Relaxed structures: amorphous SiO2/HfO2 with an oxide layer of 75% W and 25% Ti

Each slab has the added oxide between SiO2 below and HfO2 above. Learned potentials melted, quenched and relaxed it. DFT then relaxed only its middle, for up to 12 steps.

A slab (Hf24O118Si24Ti2W6), relaxed in r2SCAN:
174
Lattice="10.5 0 0 0 10.5 0 0 0 30" pbc="T T F"
O 9.397 2.346 5.129
O 8.346 4.826 5.136
O 0.727 4.237 5.163
Si 9.644 3.925 5.531
O 1.41 1.772 5.599
O 10.32 10.194 5.62
O 6.551 6.678 5.743
O 3.377 3.662 5.806
Si 10.37 1.303 5.915
Si 1.814 3.294 6.009
O 2.364 9.515 6.124
Si 7.235 5.285 6.253
O 4.699 8.564 6.348
O 6.019 4.172 6.398
Si 0.819 9.331 6.575
O 4.219 6.012 6.668
Si 5.361 7.169 6.735
Si 4.443 4.417 6.79
O 0.429 7.787 6.903
O 9.6 4.135 7.118
Si 3.451 9.07 7.252
O 9.992 1.498 7.497
O 1.483 3.366 7.607
O 7.773 5.666 7.762
O 2.749 7.837 8.09
O 0.869 9.965 8.075
Si 0.24 4.218 8.236
O 4.112 3.984 8.315
O 0.948 5.666 8.348
Si 1.226 7.245 8.252
O 5.928 7.349 8.262
O 4.053 10.207 8.255
Si 10.428 0.563 8.75
Si 6.932 6.301 8.973
O 8.978 10.383 9.279
O 6.288 0.499 9.535
O 0.536 7.858 9.573
Si 4.714 0.021 9.739
O 10.157 3.877 9.67
O 6.099 5.134 9.679
Si 4.638 4.492 9.771
O 0.439 1.418 10.006
O 7.834 6.995 10.094
Si 7.792 0.579 10.159
O 3.659 1.129 10.253
O 8.369 2.093 10.413
O 3.585 5.562 10.366
Si 9.93 2.575 10.574
O 4.833 3.305 10.831
O 4.779 9.456 10.99
Si 0.575 7.771 11.171
Si 3.663 2.308 11.341
O 2.29 3.107 11.509
O 1.456 6.477 11.572
Si 8.351 6.625 11.577
O 1.11 9.182 11.732
O 7.66 10.461 11.694
O 8.559 5.034 11.807
Si 3.01 6.135 11.75
O 9.636 7.532 11.819
O 10.217 2.912 12.109
O 3.803 7.433 12.186
Si 4.358 8.903 12.476
O 7.324 7.066 12.747
O 4.125 1.747 12.786
O 3 5.064 13.009
O 1.524 1.337 13.212
Ti 9.007 3.973 13.242
O 3.137 9.757 13.168
O 9.877 10.435 13.205
O 5.362 5.449 13.276
W 8.124 0.415 13.443
Hf 1.49 3.373 13.354
W 1.319 10.09 13.406
O 5.427 8.821 13.673
O 8.49 2.139 13.819
O 6.272 0.884 13.905
O 10.475 4.599 13.925
Si 6.712 6.088 13.856
Si 4.193 4.63 14.149
Si 4.921 1.69 14.183
O 0.993 8.266 14.289
O 7.654 4.821 14.368
O 5.229 3.29 14.547
O 7.98 9.646 14.711
O 2.896 3.648 14.819
O 6.666 6.776 15.344
O 1.266 10.393 15.262
O 4.026 1.256 15.484
O 0.603 2.548 15.533
Hf 6.258 8.848 15.507
O 4.405 5.45 15.571
W 1.143 8.652 16.107
O 8.472 3.319 16.503
Hf 7.011 4.822 16.458
O 2.011 6.995 16.45
O 4.477 8.205 16.537
Hf 3.96 3.042 16.569
O 5.821 10.383 16.637
O 10.065 8.717 16.84
O 9.212 0.764 16.869
W 10.097 2.648 16.939
Ti 3.757 6.584 16.866
O 5.734 3.488 17.212
O 7.551 8.702 17.329
O 2.245 9.503 17.298
O 3.044 4.57 17.572
Hf 4.129 10.229 17.561
O 0.144 4.279 17.676
O 8.082 5.657 17.817
O 5.568 5.95 17.888
W 8.588 9.954 17.982
O 3.728 1.714 18.255
O 0.384 1.8 18.436
O 0.298 6.626 18.814
O 7.454 0.568 18.887
O 3.417 6.685 18.863
Hf 1.791 5.273 19.004
Hf 9.293 5.204 19.226
O 4.357 9.444 19.344
W 5.017 5.209 19.433
O 9.527 9.284 19.385
O 8.733 3.294 19.666
O 6.165 3.949 19.918
O 3.518 4.156 20.007
O 0.645 4.143 20.163
Hf 7.289 2.031 20.297
Hf 3.659 2.135 20.261
Hf 0.082 2.258 20.346
Hf 0.152 7.864 20.413
Hf 3.394 8.089 20.422
O 1.746 9.055 20.436
O 5.229 6.415 20.728
O 1.924 1.411 20.805
O 5.395 1.36 20.808
O 9.104 6.417 20.805
O 1.893 6.502 20.847
O 8.962 1.138 20.933
O 0.161 2.442 22.497
O 3.667 2.438 22.494
O 7.167 2.44 22.495
O 0.159 7.694 22.509
O 3.666 7.69 22.506
O 7.167 7.692 22.508
O 0.169 5.167 22.702
O 3.669 5.165 22.698
O 7.17 5.165 22.7
O 0.167 10.414 22.695
O 3.668 10.411 22.692
O 7.169 10.412 22.695
Hf 1.918 1.028 22.978
Hf 5.42 1.026 22.978
Hf 8.918 1.03 22.98
Hf 1.918 6.28 22.992
Hf 5.42 6.278 22.991
Hf 8.918 6.283 22.995
Hf 0.169 3.691 24.084
Hf 3.669 3.689 24.081
Hf 7.169 3.689 24.083
Hf 0.167 8.947 24.09
Hf 3.668 8.945 24.087
Hf 7.168 8.944 24.089
O 1.917 2.397 24.448
O 5.418 2.396 24.45
O 8.917 2.397 24.455
O 1.922 4.837 24.515
O 5.419 4.836 24.513
O 8.92 4.838 24.516
O 5.417 7.649 24.463
O 1.915 7.651 24.462
O 8.915 7.651 24.47
O 1.919 10.092 24.509
O 5.417 10.092 24.51
O 8.918 10.094 24.512

A slab (Hf24O118Si24Ti2W6), relaxed in r2SCAN:
174
Lattice="10.5 0 0 0 10.5 0 0 0 30" pbc="T T F"
O 9.19 0.723 5.05
O 6.332 1.3 5.029
O 3.861 0.31 5.193
O 1.359 10.039 5.276
O 3.289 8.157 5.456
O 3.444 5.372 5.609
Si 7.74 1.018 5.803
Si 2.856 9.693 5.838
Si 10.483 0.13 5.921
Si 4.929 1.329 5.883
O 4.402 2.863 5.963
Si 3.821 6.833 6.235
O 5.456 6.79 6.252
O 7.414 4.981 6.522
O 1.947 3.514 6.608
Si 3.469 4.04 6.558
O 8.003 7.577 6.618
O 7.447 10.14 6.585
O 0.426 1.409 6.791
O 7.867 2.301 6.79
O 9.841 3.925 6.756
O 9.927 9.384 6.794
Si 6.879 6.454 6.947
Si 0.567 2.962 7.182
Si 8.284 3.799 7.218
Si 8.409 9.022 7.223
O 5.157 0.792 7.417
O 3.045 9.826 7.469
O 3.082 6.84 7.713
O 3.98 4.497 8.063
O 5.314 8.679 8.237
Si 4.472 10.071 8.242
O 6.716 6.516 8.566
O 0.556 2.949 8.8
O 8.104 3.951 8.81
O 8.279 9.181 8.815
Si 3.398 5.813 8.922
Si 5.779 7.565 9.371
O 1.818 0.741 9.696
O 2.042 5.492 9.757
O 4.055 10.131 9.827
O 4.512 6.615 9.858
Si 1.002 2.067 10.079
Si 8.397 4.338 10.344
Si 8.005 9.238 10.38
O 9.962 4.797 10.621
O 6.651 8.306 10.556
Si 2.724 10.392 10.743
O 7.771 0.295 10.76
O 2.113 2.899 10.9
O 10.228 1.538 10.951
O 8.058 2.911 11
O 7.227 5.285 10.998
Si 0.929 5.488 10.979
O 9.377 8.852 11.133
O 1.657 9.281 11.303
Si 8.663 1.49 11.382
O 0.579 6.983 11.358
Si 0.319 8.488 11.801
O 4.314 4.14 11.971
O 3.374 0.562 12.07
Si 2.76 3.653 12.188
O 1.687 4.878 12.3
Ti 5.989 4.92 12.33
O 8.439 1.444 12.98
O 7.136 3.914 13.304
O 5.594 6.417 13.284
O 0.039 8.6 13.404
Si 3.516 1.21 13.548
O 2.701 2.623 13.453
O 7.584 8.021 13.751
Si 8.089 2.732 13.897
O 4.993 1.495 14.147
Si 6.192 7.446 14.397
O 9.56 3.192 14.451
O 3.043 0.01 14.617
Ti 9.127 8.429 14.577
O 5.18 8.681 14.821
O 7.25 2.206 15.16
O 8.606 9.929 15.413
O 5.02 4.034 15.684
O 6.555 6.638 15.745
W 4.399 10.073 15.847
O 9.133 7.176 15.945
O 1.04 1.882 15.956
W 5.611 2.292 16.017
W 10.087 2.713 16.221
O 8.419 4.525 16.227
O 6.143 0.236 16.357
O 4.071 1.417 16.539
O 3.764 6.551 16.583
O 8.994 1.509 16.948
W 7.992 6.022 16.922
W 4.466 5.136 17.194
O 3.63 9.308 17.178
W 8.105 10.162 17.236
O 10.462 3.863 17.541
O 6.272 2.729 17.593
O 3.121 4.048 17.59
O 7.079 8.74 17.645
O 9.679 9.47 17.737
O 6.382 5.277 17.778
O 8.719 5.945 18.595
O 7.729 0.418 18.918
O 4.521 5.285 19.183
O 1.452 7.88 19.416
O 4.857 7.938 19.45
O 1.459 10.391 19.371
O 4.833 10.451 19.406
O 1.33 2.64 19.493
O 8.331 3.07 19.488
Hf 6.459 3.837 19.486
O 1.382 5.172 19.466
O 4.752 2.767 19.607
Hf 10.238 3.955 19.608
Hf 10.345 9.117 19.652
Hf 3.151 9.242 19.696
Hf 6.486 9.22 19.746
Hf 2.982 3.921 19.776
O 8.391 8.345 19.791
O 6.693 5.481 20.678
O 9.92 0.209 20.839
Hf 1.323 1.256 20.927
Hf 8.282 1.471 20.886
Hf 1.38 6.538 20.942
Hf 4.827 6.567 20.906
Hf 8.36 6.705 20.92
Hf 4.825 1.276 20.968
O 9.937 5.441 20.994
O 3.1 0.116 21.219
O 6.659 0.176 21.196
O 6.58 2.724 21.346
O 3.145 5.376 21.255
O 3.021 2.628 21.419
O 10.083 2.682 21.365
O 3.12 7.931 21.359
O 6.507 7.909 21.418
O 10.234 7.926 21.402
O 1.34 1.528 23.049
O 8.339 1.528 23.05
O 4.836 1.528 23.051
O 1.34 6.779 23.053
O 4.837 6.778 23.054
O 8.336 6.78 23.054
O 1.337 4.05 23.242
O 4.838 4.05 23.246
O 8.338 4.05 23.244
O 1.337 9.299 23.244
O 4.841 9.302 23.243
O 8.337 9.3 23.247
Hf 3.087 2.932 23.535
Hf 6.587 2.933 23.535
Hf 10.088 2.932 23.534
Hf 3.089 8.182 23.537
Hf 6.586 8.181 23.54
Hf 10.088 8.182 23.538
Hf 1.338 0.267 24.631
Hf 4.839 0.267 24.632
Hf 8.338 0.265 24.633
Hf 1.338 5.515 24.632
Hf 4.837 5.516 24.635
Hf 8.338 5.516 24.633
O 3.086 1.556 25.007
O 6.589 1.55 25.002
O 10.088 1.552 25.003
O 3.087 6.806 25.01
O 6.585 6.801 25.009
O 10.088 6.803 25.007
O 3.085 4.364 25.061
O 6.589 4.361 25.064
O 10.088 4.362 25.062
O 3.089 9.616 25.06
O 6.587 9.61 25.069
O 10.088 9.612 25.065

A slab (Hf24O118Si24Ti2W6), relaxed in r2SCAN:
174
Lattice="10.5 0 0 0 10.5 0 0 0 30" pbc="T T F"
O 3.067 4.83 5.114
O 5.625 4.54 5.234
O 4.667 7.1 5.182
O 2.52 8.545 5.309
O 5.421 1.825 5.495
O 1.335 2.779 5.524
Si 4.436 5.567 5.628
O 0.04 7.7 5.644
O 4.965 9.688 5.627
O 0.708 10.421 5.566
O 9.241 5.176 5.754
Si 4.02 8.399 5.918
O 3.071 0.876 6.015
O 7.597 3.036 5.993
Si 1.106 8.886 6.026
Si 1.522 1.25 6.129
Si 5.995 3.208 6.099
Si 2.011 4.146 6.156
Si 4.64 0.647 6.26
Si 10.241 6.297 6.422
O 1.077 5.396 6.61
Si 8.636 4.002 6.724
O 4.352 5.691 7.249
O 9.753 3.099 7.465
O 2.792 3.655 7.509
O 3.855 8.33 7.548
O 5.402 3.393 7.623
O 1.115 1.322 7.674
O 1.316 8.785 7.653
O 5.012 0.699 7.845
O 9.558 6.74 7.841
O 7.817 4.798 7.88
Si 4.153 4.334 8.108
Si 10.461 2.067 8.482
Si 2.661 8.774 8.57
Si 8.626 5.834 8.81
O 3.348 2.128 9.118
Si 4.131 0.784 9.187
O 2.971 10.185 9.236
O 9.353 1.193 9.253
O 0.875 2.991 9.515
O 3.453 4.54 9.575
O 7.771 6.829 9.775
Si 2.46 3.211 9.855
O 9.546 4.953 9.867
O 2.795 7.78 9.86
O 7.504 10.148 10.35
O 4.973 0.885 10.55
Si 8.392 1 10.551
O 7.304 2.186 10.801
O 5.098 8.793 10.956
Si 3.791 7.811 11.158
O 5.237 3.773 11.348
O 2.587 2.818 11.413
O 4.349 6.326 11.415
Si 7.861 6.845 11.425
Si 6.508 9.46 11.447
Si 9.879 4.918 11.479
Ti 5.731 2.082 11.669
O 9.296 1.031 11.893
O 0.948 4.739 11.922
O 6.86 5.706 11.934
O 9.326 6.383 11.944
Si 5.345 5.242 12.046
O 7.414 8.26 12.045
O 9.119 3.666 12.189
O 2.933 8.261 12.461
O 6.262 0.151 12.6
Si 1.709 3.445 12.604
Si 9.567 2.272 12.921
O 0.651 2.395 13.195
O 0.824 9.945 13.445
O 5.159 2.289 13.64
O 5.011 4.994 13.602
O 3.599 10.472 13.637
O 2.792 3.715 13.749
W 2.207 9.152 13.975
Si 4.347 3.633 14.167
O 8.822 2.01 14.321
W 5.332 0.052 14.374
O 5.473 8.87 14.508
O 10.193 5.302 14.589
O 1.486 7.456 14.6
O 7.222 3.882 15.323
O 7.045 0.475 15.39
O 8.508 8.559 15.5
W 0.723 6.136 15.648
O 4.321 3.86 15.78
O 2.408 9.629 15.761
W 7.852 2.432 15.923
O 4.58 0.634 15.957
O 1.933 4.809 16.041
W 7.869 9.595 16.671
W 3.72 5.231 16.906
O 5.291 6.111 16.948
O 9.152 0.356 17.027
O 10.122 6.694 16.955
Ti 3.295 0.059 17.113
O 9.164 2.927 17.066
O 2.72 6.796 17.138
O 6.123 8.979 17.115
O 6.569 2.196 17.288
O 2.388 1.54 17.363
O 8.214 8.496 18.278
O 3.585 4.311 18.413
Hf 6.123 7.445 18.411
O 3.485 9.23 18.5
Hf 9.439 1.673 18.745
O 7.64 6.101 18.923
O 0.666 8.442 18.897
O 7.667 0.482 18.992
O 0.667 0.594 19.04
O 0.876 5.936 19.038
Hf 9.616 7.074 18.996
O 4.274 1.1 19.061
Hf 6.184 1.899 19.216
Hf 2.422 7.414 19.152
Hf 2.218 1.972 19.322
O 4.371 6.679 19.289
O 0.408 3.062 19.383
O 8.092 2.951 19.695
O 5.956 8.751 20.025
O 5.715 3.647 20.062
Hf 7.552 4.744 20.442
Hf 4.174 9.942 20.375
Hf 0.891 4.641 20.509
Hf 4.231 4.968 20.459
Hf 0.628 9.722 20.495
Hf 7.748 9.713 20.518
O 2.651 3.518 20.596
O 9.361 8.452 20.627
O 9.464 5.618 20.793
O 2.505 8.708 20.752
O 9.425 0.583 20.912
O 2.441 0.705 20.919
O 2.456 6.034 20.947
O 5.986 0.654 20.968
O 5.994 5.913 21.066
O 0.71 4.748 22.601
O 4.207 4.747 22.603
O 7.707 4.747 22.601
O 0.708 9.998 22.599
O 4.207 9.997 22.601
O 7.708 9.998 22.598
O 0.71 2.025 22.794
O 4.209 2.025 22.795
O 7.708 2.024 22.794
O 0.709 7.275 22.795
O 4.209 7.273 22.798
O 7.71 7.274 22.794
Hf 2.458 0.912 23.084
Hf 5.958 0.911 23.083
Hf 9.459 0.912 23.083
Hf 2.458 6.161 23.086
Hf 5.958 6.16 23.086
Hf 9.459 6.161 23.085
Hf 0.71 3.497 24.184
Hf 4.209 3.496 24.185
Hf 7.709 3.496 24.184
Hf 0.709 8.748 24.184
Hf 4.21 8.747 24.185
Hf 7.709 8.747 24.182
O 2.46 2.349 24.609
O 9.458 2.349 24.608
O 5.959 2.351 24.608
O 2.456 4.791 24.561
O 5.958 4.792 24.56
O 9.458 4.79 24.557
O 2.459 7.6 24.61
O 5.96 7.602 24.608
O 9.459 7.6 24.609
O 2.456 10.042 24.558
O 5.959 10.042 24.557
O 9.457 10.041 24.555

A slab (Hf24O118Si24Ti2W6), relaxed in r2SCAN:
174
Lattice="10.5 0 0 0 10.5 0 0 0 30" pbc="T T F"
O 4.816 9.271 5.063
O 5.303 1.534 5.189
O 2.946 6.941 5.286
O 7.318 10.379 5.274
O 1.127 8.597 5.377
O 5.71 4.229 5.49
Si 5.718 0.02 5.637
O 1.994 0.681 5.706
O 5.503 6.865 5.771
Si 4.252 7.87 5.779
O 0.053 6.23 5.853
O 3.381 3.003 6.037
O 7.854 5.862 5.989
Si 1.434 7.113 5.972
O 9.991 10.393 5.98
O 0.699 2.908 6.146
Si 5.011 2.874 6.071
Si 1.025 9.971 6.205
Si 8.499 0.38 6.286
O 8.59 2.023 6.264
Si 6.28 5.552 6.277
Si 2.096 2.129 6.462
Si 9.253 5.872 6.821
Si 9.8 2.844 6.994
O 3.852 8.416 7.246
O 5.594 0.103 7.26
O 9.397 4.352 7.36
O 5.571 2.79 7.616
O 1.685 7.072 7.591
O 1.512 9.627 7.735
O 8.112 10.235 7.729
O 6.005 5.307 7.878
O 2.183 1.842 8.067
O 9.069 6.907 8.085
Si 2.499 8.381 8.127
O 10.091 1.973 8.33
Si 6.66 10.375 8.442
Si 5.738 3.947 8.755
Si 0.981 1.808 9.142
O 6.136 9.051 9.188
O 6.876 1.007 9.59
O 4.362 3.921 9.628
O 2.974 8.261 9.637
Si 9.096 7.045 9.706
O 6.949 3.847 9.849
O 0.918 0.492 10.09
O 1.12 3.091 10.112
O 10.335 8.015 10.198
O 9.501 5.576 10.267
O 7.689 7.517 10.461
Si 6.419 8.559 10.7
O 3.521 5.921 10.984
Si 3.432 7.521 10.999
Si 7.466 0.832 11.101
O 9.078 0.814 11.228
Si 4.051 4.412 11.155
O 4.985 8.018 11.309
Si 0.133 0.485 11.522
Si 6.933 3.764 11.492
O 6.902 9.864 11.585
Si 1.321 3.163 11.713
Si 0.466 8.018 11.724
O 7.013 2.174 11.911
O 2.894 3.542 11.921
Si 9.62 5.317 11.865
O 2.087 7.802 11.912
O 5.469 4.319 11.951
O 8.17 4.598 12.185
O 0.317 4.301 12.277
O 0.228 9.546 12.267
O 0.844 1.721 12.354
O 10.108 6.8 12.463
O 6.481 4.686 14.63
O 3.714 5.242 14.582
O 6.674 8.225 14.689
O 9.646 5.17 14.899
O 1.409 3.581 15.062
O 9.581 8.019 15.333
O 4.929 2.572 15.712
O 8.254 2.77 15.666
Ti 10.073 3.568 15.686
W 2.503 4.877 15.714
W 6.511 3.512 15.849
O 1.388 6.332 15.845
W 7.671 8.342 16.041
O 4.934 10.183 16.071
W 9.964 6.517 16.236
O 8.282 10.066 16.175
O 10.357 1.774 16.39
O 8.088 6.566 16.611
O 3.062 1.454 16.981
W 4.829 1.026 17.085
O 6.59 1.646 17.17
O 10.216 4.46 17.232
O 0.811 9.533 17.157
Hf 8.559 1.213 17.275
O 3.221 4.392 17.281
O 6.6 4.395 17.381
Hf 1.245 0.879 17.511
O 6.615 8.582 17.59
O 10.323 7.138 17.889
O 9.934 0.517 18.72
O 4.775 0.13 18.839
O 7.565 0.163 18.931
O 1.401 2.55 18.946
O 8.545 2.686 18.864
O 4.996 2.704 19.035
Hf 0.167 8.96 18.965
O 1.994 7.938 19.18
O 1.537 5.099 19.28
O 4.996 5.216 19.269
O 8.525 5.207 19.319
O 8.543 8.375 19.34
O 1.862 10.397 19.331
Hf 3.303 3.943 19.36
Hf 6.764 3.943 19.43
Hf 10.274 4.002 19.376
O 5.014 8.203 19.444
W 6.806 9.038 19.44
Ti 3.341 9.042 19.836
Hf 8.676 1.213 20.522
Hf 5.016 1.327 20.613
Hf 1.434 1.326 20.715
Hf 1.618 6.514 20.708
Hf 8.7 6.603 20.72
O 10.442 7.656 20.716
O 6.851 2.308 20.771
O 3.227 2.394 20.805
O 10.214 2.506 20.847
Hf 5.055 6.512 20.755
O 6.866 7.621 20.818
O 6.556 10.168 21.033
O 3.314 5.127 21.132
O 10.312 5.165 21.149
O 10.276 10.412 21.131
O 6.731 5.113 21.159
O 3.331 7.697 21.167
O 3.458 10.346 21.179
O 1.549 1.017 22.792
O 5.045 1.013 22.793
O 8.549 1.012 22.798
O 1.551 6.267 22.799
O 5.047 6.263 22.802
O 8.546 6.263 22.802
O 1.544 3.74 22.994
O 5.045 3.739 22.993
O 8.55 3.736 22.993
O 1.545 8.991 22.997
O 5.048 8.986 22.992
O 8.546 8.987 22.989
Hf 3.295 4.853 23.287
Hf 6.798 4.853 23.284
Hf 10.296 4.851 23.286
Hf 3.298 10.101 23.28
Hf 6.796 10.102 23.279
Hf 10.295 10.103 23.279
Hf 1.546 2.264 24.379
Hf 5.045 2.265 24.377
Hf 8.547 2.266 24.38
Hf 1.546 7.517 24.384
Hf 5.048 7.514 24.384
Hf 8.547 7.519 24.381
O 6.79 0.974 24.749
O 3.298 0.971 24.751
O 10.304 0.971 24.752
O 3.292 3.411 24.807
O 6.798 3.413 24.804
O 10.295 3.411 24.812
O 3.297 6.22 24.761
O 6.798 6.223 24.757
O 10.303 6.223 24.756
O 3.298 8.66 24.805
O 6.797 8.664 24.805
O 10.292 8.664 24.806

A slab (Hf24O118Si24Ti2W6), relaxed in r2SCAN:
174
Lattice="10.5 0 0 0 10.5 0 0 0 30" pbc="T T F"
O 3.835 1.949 5.148
O 5.42 7.312 5.147
O 4.566 9.791 5.23
O 7.179 9.641 5.309
O 4.214 4.76 5.395
O 2.009 0.063 5.582
O 0.617 8.298 5.639
O 9.753 10.49 5.64
O 2.869 7.014 5.686
Si 5.799 8.831 5.713
Si 3.579 0.453 5.791
O 0.619 5.64 5.774
Si 4.319 6.324 5.891
O 7.817 1.751 5.998
Si 3.627 3.347 5.994
Si 8.202 0.136 6.12
Si 0.658 9.84 6.136
O 2.006 3.444 6.172
Si 1.352 7.005 6.235
O 9.778 3.491 6.282
Si 0.667 4.243 6.604
Si 8.435 2.931 6.982
O 5.976 8.555 7.306
O 3.978 0.544 7.369
O 4.425 3.103 7.39
O 7.401 4.099 7.505
O 4.625 6.351 7.493
O 0.725 9.852 7.745
O 8.092 10.269 7.715
O 9.267 6.127 7.935
O 1.272 7.04 7.868
Si 4.677 1.736 8.228
O 0.771 4.534 8.203
O 8.822 2.155 8.349
Si 5.634 7.336 8.319
Si 7.967 5.287 8.463
O 6.238 1.427 8.552
Si 0.248 6.007 8.63
Si 7.788 0.97 8.763
O 6.863 6.361 8.769
Si 1.118 9.427 9.286
O 3.851 1.91 9.638
O 5.061 7.994 9.649
O 2.567 8.715 9.629
O 8.42 4.566 9.826
O 10.425 8.557 10.067
O 8.134 0.522 10.224
O 0.13 5.986 10.233
O 0.968 0.096 10.474
Si 3.789 8.23 10.608
Si 9.359 5.266 10.943
Si 3.591 2.441 11.155
O 3.893 4.045 11.206
O 3.578 6.775 11.366
Si 0.129 9.504 11.421
O 4.2 9.406 11.656
Si 8.074 0.493 11.815
O 2.078 2.334 11.771
O 9.927 4.061 11.829
O 8.4 6.287 11.758
Si 4.192 5.408 12.032
O 4.56 1.521 12.11
O 5.804 5.423 12.189
O 9.326 10.034 12.219
O 6.652 10.36 12.18
Si 5.066 0.021 12.499
O 8.264 1.957 12.456
O 1.063 8.818 12.573
Si 9.192 3.183 12.971
Ti 7.293 5.856 13.134
Si 1.563 2.103 13.297
O 1.811 0.533 13.618
O 3.571 5.272 13.563
O 0.018 2.493 13.652
O 8.167 4.24 13.703
O 8.897 6.829 14.15
O 4.988 10.202 14.076
O 6.269 7.093 14.173
O 2.535 2.996 14.255
O 3.264 8.282 14.325
W 1.797 9.259 14.302
O 0.523 8.26 15.13
Hf 5.313 8.509 15.083
W 3.28 4.439 15.225
O 4.926 3.982 15.755
W 9.136 6.437 15.808
O 0.166 5.511 16.021
O 1.932 10.086 15.983
O 3.091 5.997 16.076
O 7.001 9.252 16.11
O 7.691 5.536 16.315
O 9.885 3.133 16.543
O 2.17 3.744 16.636
O 9.151 8.001 16.741
O 9.5 0.396 16.905
O 4.603 7.989 16.867
O 7.527 2.828 16.981
Hf 0.585 9.086 17.103
Ti 0.566 4.248 17.446
Hf 6.227 4.304 17.356
W 7.941 9.493 17.633
W 8.97 2.002 17.705
O 1.578 7.595 17.814
Hf 3.426 6.92 17.962
O 7.382 0.605 18.114
O 2.773 1.769 18.296
O 4.521 5.152 18.369
O 5.495 2.9 18.63
O 0.18 2.514 18.665
O 9.984 5.29 18.704
O 9.556 9.165 18.714
O 2.064 5.132 18.782
O 6.917 8.569 18.753
O 1.518 9.889 18.838
O 6.982 5.458 18.867
O 4.353 9.757 19.228
Hf 3.362 3.552 19.267
W 3.009 0.432 19.464
O 8.377 2.327 19.505
O 4.509 7.309 19.905
Hf 8.509 5.612 20.192
O 4.172 1.585 20.367
Hf 6.185 2.211 20.383
Hf 0.877 5.649 20.388
Hf 5.511 5.631 20.375
Hf 5.826 8.9 20.411
Hf 0.235 9.083 20.424
Hf 10.248 2.297 20.642
O 9.761 7.143 20.552
O 6.675 0.276 20.84
O 9.874 0.339 20.796
O 1.747 3.669 20.803
O 4.419 4.071 20.829
O 6.978 7.173 20.947
O 1.749 7.418 20.89
O 1.97 0.367 20.976
O 7.053 4.056 20.965
O 9.722 4.24 20.968
O 0.597 2.117 22.569
O 5.842 2.133 22.567
O 0.601 5.62 22.57
O 5.846 5.623 22.568
O 0.594 9.126 22.563
O 5.844 9.12 22.56
O 3.121 2.127 22.767
O 8.371 2.126 22.762
O 3.124 5.624 22.763
O 8.376 5.621 22.757
O 3.121 9.125 22.755
O 8.368 9.122 22.767
Hf 2.006 0.374 23.049
Hf 7.258 0.375 23.049
Hf 2.008 7.375 23.047
Hf 7.257 7.37 23.049
Hf 2.008 3.875 23.055
Hf 7.255 3.875 23.052
Hf 4.592 9.124 24.143
Hf 9.844 9.121 24.148
Hf 4.592 2.126 24.153
Hf 9.842 2.122 24.151
Hf 4.593 5.625 24.153
Hf 9.841 5.621 24.15
O 0.635 0.37 24.523
O 5.884 0.376 24.516
O 0.635 3.87 24.524
O 5.886 3.878 24.527
O 0.635 7.377 24.517
O 5.886 7.375 24.52
O 3.445 0.373 24.574
O 8.695 0.375 24.576
O 3.444 3.878 24.584
O 8.694 3.875 24.579
O 3.445 7.378 24.574
O 8.695 7.368 24.576
